Relaxed crystal structures

Cu(NH3)2Br (C2/c), relaxed in r2SCAN+rVV10:
{"group": "C2/c", "cell": {"a": 6.655, "b": 12.67, "c": 5.654, "beta": 114.3}, "sites": [["Cu", "4a", 0, 0, 0], ["N", "8f", 0.1731, 0.1235, 0.0924], ["H", "8f", 0.0857, 0.1915, 0.0773], ["H", "8f", 0.216, 0.3807, 0.7172], ["H", "8f", 0.2383, 0.3689, 1.0182], ["Br", "4e", 0, 0.37, 0.25]]}

Ba2Cu2H5Br (P63/mmc), relaxed in r2SCAN+rVV10:
{"group": "P6_3/mmc", "cell": {"a": 5.27, "c": 15.222}, "sites": [["Br", "2a", 0, 0, 0], ["Ba", "4f", "2/3", "1/3", 0.1066], ["Cu", "4f", "1/3", "2/3", 0.1785], ["H", "4f", "1/3", "2/3", 0.0782], ["H", "6h", 0.4835, 0.967, 0.25]]}

Cs3Cu2Br5 (Cmcm), relaxed in r2SCAN+rVV10:
{"group": "Cmcm", "cell": {"a": 13.445, "b": 9.646, "c": 10.909}, "sites": [["Cs", "4c", 0, 0.5975, 0.25], ["Cs", "8e", 0.1887, 0, 0], ["Cu", "8g", 0.0885, 0.2098, 0.25], ["Br", "4c", 0, 0.9756, 0.25], ["Br", "8f", 0, 0.2975, 0.0594], ["Br", "8g", 0.2598, 0.2442, 0.25]]}

Cs3Cu2Br2Cl3 (R32), relaxed in r2SCAN+rVV10:
{"group": "R32", "cell": {"a": 9.602, "c": 11.984}, "sites": [["Cs", "9e", 0.2938, 0, 0.5], ["Cu", "6c", 0, 0, 0.1017], ["Cl", "9d", 0.783, 0, 0], ["Br", "6c", 0, 0, 0.2975]]}

CsCu2IBr2 (Cmcm), relaxed in r2SCAN+rVV10:
{"group": "Cmcm", "cell": {"a": 9.483, "b": 12.792, "c": 5.909}, "sites": [["Cs", "4c", 0, 0.6589, 0.25], ["Cu", "8e", 0.1338, 0, 0], ["I", "4c", 0, 0.1381, 0.25], ["Br", "8g", 0.2867, 0.8941, 0.25]]}

CsCu2Br3 (Cmcm), relaxed in r2SCAN+rVV10:
{"group": "Cmcm", "cell": {"a": 7.695, "b": 14.349, "c": 6.3}, "sites": [["Cs", "4c", 0, 0.1549, 0.25], ["Cu", "8f", 0, 0.4143, 0.0544], ["Br", "4c", 0, 0.6828, 0.25], ["Br", "8g", 0.2318, 0.9234, 0.25]]}

Cs3Cu2Br5 (P21/m), relaxed in LDA:
{"group": "P2_1/m", "cell": {"a": 7.674, "b": 10.515, "c": 9.397, "beta": 120.71}, "sites": [["Cs", "2e", 0.0313, 0.25, 0.4084], ["Cs", "4f", 0.3766, -0.0074, 0.1814], ["Cu", "2e", 0.2276, 0.25, 0.8896], ["Cu", "2e", 0.8719, 0.25, 0.7201], ["Br", "2e", 0.0138, 0.25, 1.0236], ["Br", "4f", 0.0783, 0.0589, 0.7266], ["Br", "2e", 0.5709, 0.25, 0.0597], ["Br", "2e", 0.5406, 0.25, 0.5097]]}

Cs3Cu2Br5 (P21/m), relaxed in r2SCAN+rVV10:
{"group": "P2_1/m", "cell": {"a": 7.895, "b": 10.875, "c": 9.65, "beta": 121.52}, "sites": [["Cs", "2e", 0.0221, 0.25, 0.4077], ["Cs", "4f", 0.3786, -0.0051, 0.182], ["Cu", "2e", 0.2168, 0.25, 0.8744], ["Cu", "2e", 0.8616, 0.25, 0.7286], ["Br", "2e", 0.0148, 0.25, 0.0259], ["Br", "4f", 0.0674, 0.0587, 0.7252], ["Br", "2e", 0.5597, 0.25, 0.051], ["Br", "2e", 0.535, 0.25, 0.509]]}

Tl3Cu2Br5 (R32), relaxed in r2SCAN+rVV10:
{"group": "R32", "cell": {"a": 9.39, "c": 10.964}, "sites": [["Tl", "9e", 0.3037, 0, 0.5], ["Cu", "6c", 0, 0, 0.114], ["Br", "9d", 0.7657, 0, 0], ["Br", "6c", 0, 0, 0.3269]]}

CsCu2IBr2 (Pm), relaxed in r2SCAN+rVV10:
{"group": "Pm", "cell": {"a": 7.882, "b": 5.882, "c": 8.136, "beta": 108.35}, "sites": [["Cs", "1a", 0, 0, 0], ["Cs", "1b", 0.3134, 0.5, 0.6675], ["Cu", "2c", 0.5392, 0.2235, 0.1813], ["Cu", "2c", 0.7686, 0.2294, 0.481], ["I", "1a", 0.4732, 0, 0.4361], ["I", "1b", 0.8169, 0.5, 0.2344], ["Br", "1a", 0.0439, 0, 0.562], ["Br", "1a", 0.5172, 0, 0.9224], ["Br", "1b", 0.2828, 0.5, 0.1054], ["Br", "1b", 0.7976, 0.5, 0.7233]]}
